Relaxed structures: amorphous Zr78P22

A learned potential made each cell by melting and quenching, and DFT then relaxed it at 0 K.

A cell of the glass, with its volume free (22 P and 78 Zr atoms), relaxed in r2SCAN:
100
Lattice="12.7561 0 0 0 12.7561 0 0 0 12.7561" pbc="T T T"
Zr 2.608 6.917 0.017
Zr 9.209 0.533 0.09
Zr 12.367 5.757 0.344
Zr 10.299 8.796 0.456
P 7.709 7.725 0.685
Zr 12.283 0.336 1.139
Zr 6.147 0.824 1.068
P 12.29 10.364 1.18
Zr 4.536 3.896 1.305
Zr 7.652 10.724 1.43
Zr 3.009 1.124 1.511
Zr 8.147 2.946 1.718
P 2.931 9.141 1.727
Zr 11.282 3.059 1.829
Zr 9.753 5.925 1.775
Zr 6.983 5.479 2.151
Zr 0.503 8.086 2.221
Zr 4.499 11.182 2.295
Zr 1.903 4.895 2.549
Zr 5.157 7.817 2.515
Zr 1.258 11.34 2.896
Zr 8.411 8.597 3.071
Zr 9.111 0.8 3.299
Zr 10.823 10.571 3.327
Zr 0.917 1.85 3.45
Zr 5.973 2.274 3.741
P 3.391 2.906 3.677
Zr 12.033 4.992 3.691
P 3.026 6.891 3.803
P 11.716 0.156 3.909
P 8.399 11.152 4.123
Zr 9.174 4.103 4.345
Zr 10.724 7.48 4.324
Zr 4.825 5.031 4.412
Zr 2.77 9.505 4.487
Zr 3.464 0.142 4.592
P 0.059 9.328 4.575
Zr 6.113 9.794 4.656
Zr 7.403 6.848 5.014
Zr 0.911 6.924 5.247
Zr 6.655 12.659 5.444
Zr 11.669 2.261 5.531
Zr 1.589 4.034 5.778
Zr 0.442 11.7 5.893
P 1.51 1.357 6.033
Zr 9.031 9.512 6.074
Zr 9.95 12.518 6.071
Zr 4.002 7.412 6.278
Zr 4.219 2.57 6.378
Zr 7.286 2.838 6.587
P 8.521 5.16 6.74
Zr 11.1 5.442 6.745
P 6.495 8.511 6.906
Zr 4.415 10.775 6.892
Zr 11.947 8.687 7.101
Zr 6.02 5.71 7.435
P 3.445 4.911 7.498
P 8.071 0.579 7.689
P 12.596 3.557 7.771
P 11.352 11.175 7.86
Zr 2.283 8.969 7.975
Zr 2.596 0.276 8.126
Zr 10.046 2.473 8.073
Zr 0.949 6.081 8.171
Zr 8.613 7.437 8.193
Zr 7.241 10.778 8.24
Zr 5.495 0.645 8.328
Zr 12.497 0.921 8.373
P 11.119 6.973 9.029
Zr 5.277 3.715 9.218
Zr 5.276 8.559 9.247
Zr 8.474 4.47 9.262
Zr 2.102 3.369 9.379
Zr 0.776 10.81 9.437
Zr 9.616 12.337 9.569
Zr 3.447 6.411 9.734
Zr 10.32 9.444 9.726
P 6.8 6.407 9.903
Zr 11.744 4.572 10.04
Zr 3.972 11.215 9.988
Zr 7.647 1.711 10.282
P 2.717 8.914 10.655
Zr 0.112 7.939 10.803
P 1.22 5.506 10.919
Zr 7.58 8.895 11.043
Zr 1.632 0.552 11.136
Zr 11.486 1.685 11.108
Zr 4.389 1.722 11.287
Zr 9.396 6.556 11.282
Zr 6.62 11.796 11.411
P 4.013 4.391 11.518
Zr 11.699 11.469 11.647
Zr 6.777 3.882 11.944
P 9.139 10.825 11.859
Zr 9.766 3.683 12.051
Zr 5.634 6.54 12.237
Zr 1.505 3.314 12.531
Zr 4.795 9.392 12.458
P 4.044 12.119 12.498
Zr 1.792 10.49 12.593

A cell of the glass, with its volume free (22 P and 78 Zr atoms), relaxed in r2SCAN:
100
Lattice="12.7442 0 0 0 12.7442 0 0 0 12.7442" pbc="T T T"
Zr 9.253 7.851 0.013
Zr 3.466 0.005 0.084
Zr 0.348 7.36 0.058
Zr 0.526 10.863 0.059
Zr 6.206 8.148 0.369
Zr 9.079 2.826 0.939
Zr 7.112 5.214 0.961
P 5.169 10.772 0.975
Zr 10.813 0.038 1.191
P 7.754 0.587 1.247
Zr 7.9 10.653 1.233
Zr 3.157 6.728 1.498
P 1.086 0.059 1.708
Zr 11.289 9.177 1.724
P 1.407 9.026 1.843
Zr 1.231 4.382 1.881
Zr 10.506 5.802 1.945
Zr 3.021 1.694 2.377
Zr 6.101 2.53 2.465
P 3.826 4.205 2.484
Zr 3.01 11.204 2.661
Zr 5.115 8.814 2.879
Zr 11.294 3.047 3.002
Zr 8.081 7.67 3.002
Zr 5.962 12.236 3.112
Zr 5.738 5.675 3.446
Zr 0.314 7.015 3.421
Zr 0.118 10.964 3.387
Zr 8.717 1.08 3.713
Zr 8.375 4.062 3.742
Zr 9.661 10.664 3.708
P 11.22 0.434 3.766
P 10.519 7.887 3.842
P 7.156 9.977 4.075
Zr 2.586 8.876 4.373
Zr 0.911 1.012 4.479
Zr 3.077 6.015 4.529
Zr 0.694 4.074 4.846
Zr 3.613 3.173 4.948
P 7.756 6.179 5.236
Zr 3.695 0.263 5.259
Zr 10.488 5.704 5.283
Zr 6.312 1.573 5.523
Zr 11.911 9.235 5.578
Zr 4.914 10.252 5.737
Zr 5.513 7.484 5.9
Zr 8.748 8.649 5.945
Zr 10.604 11.895 5.879
Zr 11.254 2.414 6.067
Zr 5.903 4.471 6.309
Zr 7.555 11.645 6.307
Zr 1.896 10.984 6.413
Zr 1.311 7.497 6.573
Zr 8.494 3.032 6.811
Zr 1.754 2.034 7.38
P 4.409 2.175 7.393
Zr 0.23 4.782 7.569
Zr 3.219 5.203 7.75
P 10.372 4.599 7.805
Zr 8.105 6.058 7.848
Zr 11.194 7.377 7.771
Zr 12.472 12.674 7.798
Zr 4.669 11.931 8.007
Zr 9.524 0.674 8.205
Zr 6.674 9.09 8.324
Zr 9.838 10.392 8.339
P 5.511 6.481 8.381
Zr 0.296 9.729 8.441
Zr 3.531 8.842 8.707
Zr 6.653 1.365 8.86
P 7.421 11.621 9.05
Zr 5.453 3.962 9.297
P 9.128 7.995 9.342
Zr 11.528 2.655 9.445
Zr 0.968 6.757 9.628
P 0.953 1.173 9.779
Zr 3.698 1.411 10.026
Zr 1.689 3.757 10.124
Zr 10.629 5.851 10.184
Zr 2.134 11.588 10.169
Zr 8.491 3.389 10.555
Zr 11.524 12.216 10.592
Zr 7.262 6.58 10.682
P 5.412 8.689 10.678
Zr 11.337 8.923 10.723
P 1.349 9.091 10.808
Zr 4.009 6.382 10.947
Zr 5.429 11.348 10.941
Zr 8.116 9.807 10.963
Zr 8.571 0.144 11.351
P 5.914 4.537 11.626
P 10.7 1.769 11.825
Zr 6.2 1.883 12.073
P 1.865 5.38 12.196
Zr 0.679 1.536 12.338
Zr 11.91 4.237 12.272
P 9.322 5.199 12.335
P 10.185 10.668 12.448
Zr 3.347 9.326 12.455
Zr 3.716 3.528 12.656

A cell of the glass, with its volume free (22 P and 78 Zr atoms), relaxed in r2SCAN:
100
Lattice="12.7553 0 0 0 12.7553 0 0 0 12.7553" pbc="T T T"
Zr 5.249 2.766 0.148
Zr 8.229 8.102 0.125
Zr 7.987 1.186 0.399
Zr 12.588 2.58 0.357
P 2.358 3.51 0.384
P 0.082 9.674 0.554
Zr 7.91 4.396 0.685
Zr 4.73 8.883 0.803
Zr 10.97 5.456 0.852
Zr 2.436 11.051 0.851
P 0.747 0.272 1.215
Zr 10.613 0.028 1.336
Zr 0.902 7.451 1.316
Zr 7.509 11.155 1.322
Zr 10.332 9.63 1.368
Zr 3.618 5.449 1.538
P 5.874 0.671 1.843
Zr 3.188 1.516 1.914
Zr 6.374 6.291 2.384
Zr 0.603 4.401 2.642
Zr 10.066 2.777 2.701
Zr 9.347 6.987 2.807
Zr 12.686 10.991 2.933
Zr 4.879 11.211 2.991
Zr 7.25 8.931 3.218
Zr 6.046 2.95 3.302
Zr 2.562 9.211 3.309
P 8.203 4.596 3.379
Zr 0.384 1.601 3.486
Zr 8.071 0.403 3.588
Zr 1.847 6.528 3.819
P 10.839 0.343 3.988
Zr 9.856 10.52 4.117
Zr 2.373 12.279 4.213
Zr 12.069 7.987 4.251
P 3.568 2.101 4.428
Zr 4.814 7.698 4.472
Zr 10.605 5.249 4.632
Zr 3.536 4.687 4.68
P 1.093 9.956 5.341
Zr 7.046 10.826 5.39
Zr 8.449 2.906 5.503
Zr 7.134 5.705 5.577
Zr 4.924 0.267 5.7
Zr 11.462 2.534 5.669
Zr 9.128 8.031 5.822
Zr 12.667 12.381 5.981
Zr 3.869 10.328 6.147
Zr 0.418 4.977 6.207
Zr 5.272 3.191 6.434
Zr 2.303 7.714 6.425
Zr 9.734 12.526 6.442
Zr 2.025 2.2 6.533
P 4.664 6.16 6.705
P 11.422 6.915 6.719
Zr 11.71 9.551 6.866
P 2.399 12.41 6.901
Zr 5.969 8.47 7.268
Zr 7.186 0.761 7.576
Zr 9.813 5.025 7.734
P 5.867 11.172 7.836
P 7.567 3.332 7.931
Zr 2.805 4.829 7.978
P 7.973 6.899 8.008
Zr 8.514 10.397 8.028
Zr 10.424 2.063 8.211
Zr 1.65 10.303 8.403
Zr 6.042 5.375 8.833
Zr 3.965 12.736 8.892
Zr 0.796 0.495 8.984
Zr 0.328 6.702 8.957
Zr 10.053 8.111 9.047
Zr 11.216 11.36 9.041
Zr 0.28 3.485 9.145
P 9.056 0.023 9.236
P 2.702 2.417 9.228
Zr 3.727 7.35 9.458
Zr 5.326 2.436 9.569
P 12.419 9.135 9.579
Zr 7.052 8.42 10.04
Zr 4.51 10.019 10.074
Zr 6.698 12.313 10.319
Zr 8.273 2.599 10.451
Zr 8.547 5.927 10.632
Zr 10.943 4.548 10.736
P 2.399 11.588 10.781
Zr 10.922 1.117 10.891
Zr 3.539 4.517 10.883
P 6.417 4.272 11.175
Zr 1.693 8.946 11.33
Zr 9.234 10.901 11.386
Zr 2.323 1.32 11.617
Zr 11.421 7.939 11.724
Zr 12.607 11.658 11.77
Zr 0.836 5.437 11.911
P 6.526 10.111 11.936
Zr 5.678 6.501 12.032
P 3.072 6.936 12.187
Zr 4.801 12.245 12.441
P 9.999 2.885 12.74

A cell of the glass, with its volume free (22 P and 78 Zr atoms), relaxed in r2SCAN:
100
Lattice="12.7484 0 0 0 12.7484 0 0 0 12.7484" pbc="T T T"
Zr 8.753 8.036 0.251
P 0.656 12.165 0.435
Zr 12.482 4.916 0.609
P 6.54 6.488 0.738
Zr 11.781 7.811 1.044
Zr 8.214 11.763 0.968
P 1.878 8.704 1.139
Zr 5.954 9.231 1.17
Zr 11.05 0.122 1.283
Zr 3.012 11.208 1.367
Zr 3.996 6.877 1.532
Zr 2.573 4.066 1.582
P 10.223 10.012 1.65
Zr 4.336 1.402 1.724
Zr 9.145 5.141 1.73
Zr 5.72 4.108 1.888
Zr 8.458 1.941 2.158
Zr 1.349 1.1 2.425
Zr 0.124 10.352 2.626
Zr 11.437 2.794 2.677
P 11.605 5.757 2.921
Zr 1.307 6.946 2.939
Zr 9.737 7.869 3.309
Zr 7.608 9.879 3.258
Zr 6.901 6.561 3.449
Zr 3.663 9.003 3.531
P 7.693 12.54 3.53
P 7.682 3.931 3.64
Zr 5.13 11.775 3.586
Zr 10.051 11.446 3.79
Zr 0.752 4.336 4.349
Zr 6.168 1.761 4.384
Zr 3.905 5.585 4.426
Zr 3.323 2.368 4.584
Zr 9.932 4.749 4.626
P 1.29 9.15 4.731
Zr 2.18 11.884 4.658
Zr 12.302 0.452 4.774
Zr 9.267 1.615 5.029
Zr 11.859 7.51 5.015
Zr 6.059 8.905 5.492
P 11.63 2.852 5.659
P 5.968 6.294 5.929
Zr 9.383 9.446 5.931
Zr 7.37 11.606 5.988
Zr 6.963 3.921 6.119
P 10.139 12.127 6.344
P 2.457 4.458 6.425
Zr 8.52 6.671 6.428
Zr 1.599 7.066 6.437
Zr 12.387 10.383 6.387
Zr 3.236 9.923 6.54
Zr 4.449 0.196 6.679
Zr 1.509 1.97 6.739
Zr 12.525 4.8 7.266
Zr 9.676 4.008 7.374
Zr 8.107 1.189 7.6
Zr 4.412 7.389 7.71
Zr 4.431 3.113 7.781
Zr 11.299 1.299 7.866
Zr 11.232 7.828 7.897
Zr 7.354 8.936 8.211
Zr 1.408 11.886 8.285
Zr 6.442 5.468 8.748
Zr 9.852 10.886 8.683
P 7.269 11.598 8.738
P 3.308 0.868 8.957
Zr 2.515 5.1 9.084
P 0.481 6.615 9.07
Zr 4.557 10.805 9.111
Zr 1.903 8.79 9.187
P 12.278 10.068 9.403
Zr 1.112 2.18 9.646
Zr 9.147 6.268 9.6
Zr 5.864 0.815 9.67
Zr 8.584 3.054 9.722
Zr 11.896 4.611 10.244
P 11.18 2.109 10.328
P 5.844 3.411 10.26
P 3.803 7.113 10.272
P 8.956 8.746 10.365
Zr 9.029 0.291 10.721
Zr 12.16 12.486 10.735
Zr 11.592 7.772 10.834
Zr 6.335 7.661 10.948
Zr 7.231 10.508 11.12
Zr 2.551 12.37 11.246
Zr 3.707 2.323 11.444
P 1.755 4.171 11.563
Zr 7.646 4.94 11.725
Zr 3.817 9.29 11.843
Zr 10.461 10.412 11.837
Zr 4.53 5.156 11.882
Zr 1.632 6.811 11.909
Zr 0.791 9.932 11.855
P 10.249 5.78 12.135
Zr 6.862 2.036 12.345
Zr 0.421 2.064 12.518
Zr 10.082 2.918 12.54
Zr 5.307 12.142 12.478

A cell of the glass, with its volume free (22 P and 78 Zr atoms), relaxed in r2SCAN:
100
Lattice="12.7197 0 0 0 12.7197 0 0 0 12.7197" pbc="T T T"
P 9.675 7.777 0.019
Zr 3.832 12.229 0.014
P 3.161 4.781 0.204
Zr 11.562 5.707 0.478
Zr 6.94 8.178 0.509
P 11.34 11.292 0.792
Zr 7.186 3.152 1.01
Zr 10.085 3.225 0.99
Zr 12.139 8.701 1.067
Zr 9.137 0.114 1.179
P 5.155 1.38 1.344
Zr 4.038 7.062 1.32
Zr 2.189 1.986 1.538
P 12.612 3.358 1.835
Zr 6.451 11.459 1.845
Zr 1.105 11.713 1.791
P 6.363 5.827 2.035
Zr 8.983 6.183 2.025
Zr 9.273 9.583 2.051
Zr 4.41 9.742 2.056
Zr 1.459 5.631 2.212
Zr 4.518 3.887 2.341
P 8.956 1.994 3.147
Zr 3.778 12.609 3.134
Zr 11.548 1.09 3.205
Zr 1.783 8.963 3.275
Zr 11.629 10.666 3.464
Zr 6.374 1.445 3.728
Zr 7.016 8.407 3.724
P 1.427 0.843 3.845
Zr 10.857 4.12 3.787
Zr 11.736 7.339 3.816
Zr 7.506 4.208 4.044
Zr 8.512 11.849 4.134
Zr 1.323 3.447 4.269
Zr 4.193 7.408 4.386
Zr 4.731 10.433 5.012
Zr 9.157 6.577 5.14
Zr 1.683 6.374 5.222
Zr 4.438 4.3 5.307
P 6.323 6.304 5.437
Zr 1.489 11.517 5.395
P 0.102 9.232 5.466
Zr 9.968 9.411 5.643
Zr 3.502 1.344 5.743
P 10.675 12.262 5.71
Zr 9.008 1.755 5.827
P 7.256 10.241 5.778
Zr 12.664 1.63 6.148
P 9.521 4.271 6.149
P 6.26 2.442 6.177
Zr 12.033 4.829 6.622
Zr 6.114 12.571 6.625
Zr 2.411 9.001 6.924
Zr 7.389 8.037 7.146
Zr 7.208 4.669 7.246
P 3.609 11.584 7.179
Zr 2.114 3.659 7.282
Zr 12.027 7.704 7.432
Zr 4.292 6.466 7.463
Zr 8.741 11.327 7.636
P 1.516 6.248 7.857
Zr 12.141 10.661 7.977
Zr 1.651 0.376 8.201
Zr 10.682 0.687 8.205
Zr 4.813 3.203 8.334
Zr 5.385 9.845 8.25
Zr 9.526 6.381 8.384
P 9.878 9.076 8.399
Zr 7.56 1.407 8.666
Zr 9.914 3.526 8.716
Zr 12.666 2.547 9.449
Zr 4.548 0.319 9.549
P 6.898 11.634 9.475
Zr 6.572 6.297 9.587
Zr 1.443 8.16 9.706
Zr 2.774 10.677 9.7
P 2.623 2.525 9.774
Zr 12.349 5.582 9.759
Zr 2.973 5.22 10.1
P 12.295 12.69 10.054
Zr 8.051 9.024 10.308
Zr 7.04 3.457 10.511
Zr 4.435 7.968 10.517
Zr 11.16 8.241 10.602
Zr 9.954 11.449 10.896
Zr 9.416 1.754 11.135
P 11.125 3.739 11.249
Zr 1.822 0.627 11.413
Zr 9.116 5.542 11.44
Zr 5.451 10.374 11.483
Zr 0.209 10.655 11.453
Zr 6.773 0.414 11.837
Zr 4.308 2.631 11.872
Zr 0.992 3.658 12.031
Zr 5.7 5.468 12.212
Zr 1.337 6.784 12.176
Zr 11.987 1.063 12.635
Zr 2.507 9.423 12.606
P 7.938 10.676 12.551

A cell of the glass, with its volume free (22 P and 78 Zr atoms), relaxed in r2SCAN:
100
Lattice="12.7638 0 0 0 12.7638 0 0 0 12.7638" pbc="T T T"
Zr 2.904 8.881 0.055
Zr 0.703 11.216 0.289
Zr 10.194 6.938 0.696
Zr 2.278 1.191 0.896
Zr 5.204 5.378 0.889
Zr 7.241 2.452 1.1
Zr 8.646 9.52 1.237
P 10.721 11.572 1.176
P 4.679 2.627 1.339
Zr 9.741 4.036 1.85
Zr 0.321 6.393 1.839
Zr 5.36 8.691 1.863
Zr 11.954 9.337 1.939
Zr 0.035 3.303 2.004
P 3.093 6.728 2.004
Zr 3.513 11.229 2.002
Zr 7.583 6.255 2.185
Zr 6.695 11.674 2.309
Zr 9.503 0.889 2.417
Zr 2.939 4.008 2.528
Zr 12.449 0.266 2.892
P 0.975 10.87 3.033
Zr 4.581 0.915 3.341
P 1.93 1.681 3.448
P 7.177 1.27 3.532
Zr 6.116 3.713 3.505
Zr 2.199 8.733 3.474
Zr 9.963 7.781 3.59
Zr 9.798 10.9 3.829
P 10.985 2.589 3.855
Zr 5.001 6.636 3.946
P 12.573 7.679 4.207
Zr 7.323 9.104 4.165
Zr 11.401 5.185 4.313
Zr 1.79 5.853 4.501
Zr 4.814 10.12 4.661
P 4.068 4.532 4.91
Zr 2.122 12.122 4.964
Zr 8.597 2.775 5.197
Zr 12.174 10.115 5.206
Zr 0.52 2.861 5.281
Zr 8.254 5.973 5.34
Zr 11.063 0.536 5.462
Zr 7.858 12.39 5.501
Zr 3.317 2.323 5.742
P 3.42 7.841 5.669
Zr 6.045 4.375 6.645
Zr 8.905 8.958 6.593
Zr 4.95 0.059 6.746
P 0.394 5.189 6.7
Zr 1.051 7.933 6.716
Zr 10.961 6.901 6.77
P 10.19 11.241 6.777
Zr 5.705 7.539 6.955
Zr 10.83 3.864 7.098
P 6.963 1.796 7.192
Zr 3.168 5.495 7.268
Zr 6.427 10.482 7.257
P 0.966 10.715 7.283
Zr 3.481 9.916 7.422
P 12.23 1.643 7.482
Zr 2.099 0.321 7.852
Zr 9.506 1.009 7.875
Zr 1.347 3.179 8.43
Zr 8.086 6.564 8.441
Zr 11.601 9.283 8.442
Zr 4.601 2.365 8.802
Zr 8.131 3.512 8.789
Zr 12.024 12.223 8.926
Zr 8.963 10.789 9.156
Zr 0.149 5.822 9.305
P 1.017 8.198 9.342
P 10.239 5.205 9.389
Zr 7.092 0.44 9.586
Zr 6.282 9.116 9.576
Zr 5.597 5.324 9.696
Zr 4.427 11.84 9.676
P 2.818 4.937 9.834
Zr 11.328 2.674 9.851
Zr 3.43 7.661 9.959
Zr 1.668 10.558 10.076
P 10.001 0.16 10.424
Zr 9.902 7.662 10.492
Zr 1.912 0.867 10.689
P 6.543 2.882 10.85
P 8.25 9.619 11.413
Zr 10.922 10.438 11.518
Zr 9.026 2.229 11.723
Zr 3.986 3.318 11.716
Zr 0.933 3.395 11.696
Zr 8.258 5.041 11.655
Zr 0.103 8.027 11.788
Zr 11.421 5.069 11.947
Zr 6.688 7.476 11.926
P 3.177 11.653 12.145
Zr 5.263 0.65 12.342
Zr 2.394 5.846 12.289
Zr 5.736 10.447 12.295
Zr 8.416 12.164 12.422
Zr 11.767 0.901 12.464
